Relaxed structures from a DFT study of the aqueous cleavage of the Si-Si bond of Si(SiH3)2(OH)-SiH3 (a cluster model of silicon) by NH2O⁻; 3 further explicit waters

They can include metastable forms and fragments. Learned potentials proposed many of the starting structures.

The reactants' complex (18 H, 1 N, 5 O and 4 Si atoms, charge -1, singlet), relaxed in B3LYP-D4 in a continuum of water:
28
pbc="F F F"
O -0.316 0.04 0.863
Si -0.573 0.551 -0.657
Si -2.471 1.943 -0.843
Si 1.225 1.797 -1.547
Si -0.929 -1.225 -2.171
O -0.061 -2.542 1.047
N 1.278 -2.844 0.655
O 3.22 -0.809 0.931
O 1.632 1.103 2.271
O -2.187 0.571 2.673
H -0.13 -1.535 1.009
H -3.72 1.245 -0.424
H -2.349 3.17 -0.004
H -2.661 2.386 -2.254
H 1.602 2.934 -0.66
H 0.847 2.37 -2.871
H 2.447 0.972 -1.753
H 0.233 -2.156 -2.234
H -1.146 -0.694 -3.547
H -2.128 -2.035 -1.814
H 1.221 -3.259 -0.281
H 1.578 -3.602 1.276
H 2.517 -1.502 0.812
H 2.76 -0.081 1.403
H 1.724 2.027 1.995
H 0.856 0.746 1.739
H -2.972 0.075 2.401
H -1.496 0.353 1.983

The products' complex (18 H, 1 N, 5 O and 4 Si atoms, charge -1, singlet), relaxed in B3LYP-D4 in a continuum of water:
28
pbc="F F F"
O 0.809 -0.136 -0.801
Si 0.194 1.008 0.125
Si -1.204 2.508 -1.052
Si -0.92 0.162 2.045
Si -2.337 -1.944 -1.31
O 1.336 2.134 0.705
N 2.326 1.599 1.606
O 0.679 0.138 -3.419
O 2.515 -1.148 2.413
O 1.557 -2.445 0.123
H -1.358 -2.863 -0.682
H -1.87 3.479 -0.137
H -0.449 3.301 -2.064
H -2.282 1.78 -1.777
H -0.922 -1.324 2.116
H -0.324 0.671 3.313
H -2.347 0.598 2.047
H -1.821 -1.47 -2.617
H -2.583 -0.787 -0.42
H -3.615 -2.669 -1.525
H 2.277 2.201 2.435
H 3.225 1.815 1.164
H -0.183 -0.229 -3.666
H 0.722 0.026 -2.42
H 2.187 -1.676 1.65
H 2.409 -0.21 2.12
H 1.232 -1.561 -0.254
H 0.75 -2.957 0.282

An intermediate (18 H, 1 N, 5 O and 4 Si atoms, charge -1, singlet), relaxed in B3LYP-D4 in a continuum of water:
28
pbc="F F F"
O -0.339 0.324 1.802
Si -0.272 0.596 0.107
Si -2.563 1.509 0.307
Si -0.969 -0.799 -1.67
Si 0.592 2.647 -0.655
O 1.371 -0.325 0.086
N 2.221 -0.089 1.224
O 0.704 -3.007 0.591
O -1.436 -2.159 2.279
O 2.912 -0.327 -2.13
H 0.584 0.14 2.107
H -3.155 2.112 -0.933
H -2.689 2.597 1.334
H -3.588 0.496 0.735
H -1.969 -1.796 -1.185
H 0.053 -1.572 -2.436
H -1.69 0.053 -2.662
H -0.052 3.009 -1.952
H 2.068 2.684 -0.882
H 0.286 3.766 0.285
H 2.871 0.658 0.955
H 2.791 -0.934 1.321
H 0.981 -2.099 0.335
H -0.06 -2.848 1.186
H -2.287 -2.2 1.817
H -1.129 -1.228 2.157
H 2.455 -0.876 -2.784
H 2.31 -0.333 -1.34

An intermediate (18 H, 1 N, 5 O and 4 Si atoms, charge -1, singlet), relaxed in B3LYP-D4 in a continuum of water:
28
pbc="F F F"
O -0.786 -0.719 0.911
Si -0.108 0.774 1.122
Si -1.612 2.059 2.379
Si 2.09 0.621 1.949
Si 1.543 -2.794 0.143
O 0.142 1.55 -0.361
N -1.087 2.041 -0.953
O 1.449 0.018 -2.294
O -2.661 -1.164 -1.065
O -1.171 -0.347 -3.296
H -0.092 -1.459 0.682
H -3.023 1.767 2.017
H -1.35 3.509 2.174
H -1.438 1.76 3.827
H 2.521 1.962 2.436
H 3.052 0.182 0.906
H 2.152 -0.325 3.094
H 2.715 -3.061 1.077
H 2.367 -2.326 -1.059
H 1.316 -4.223 -0.331
H -1.205 1.481 -1.805
H -0.848 2.986 -1.266
H 1.74 -0.786 -1.824
H 1.102 0.602 -1.585
H -2.03 -1.021 -0.321
H -2.849 -2.115 -1.052
H -1.684 -0.678 -2.525
H -0.244 -0.294 -2.979

A reactant or product on its own (9 H, 1 N, 2 O and 3 Si atoms, singlet), relaxed in B3LYP-D4 in a continuum of water:
15
pbc="F F F"
N -1.982 0.266 -1.344
O -0.539 0.355 -1.448
Si 0.219 -0.363 -0.133
O 0.146 -2.021 -0.229
Si 2.477 0.21 -0.427
Si -0.831 0.392 1.833
H -2.307 1.222 -1.517
H -2.267 -0.278 -2.165
H -0.662 -2.473 0.062
H 3.291 -0.395 0.66
H 2.637 1.686 -0.375
H 2.982 -0.285 -1.735
H 0.129 0.358 2.969
H -1.993 -0.467 2.187
H -1.299 1.793 1.66
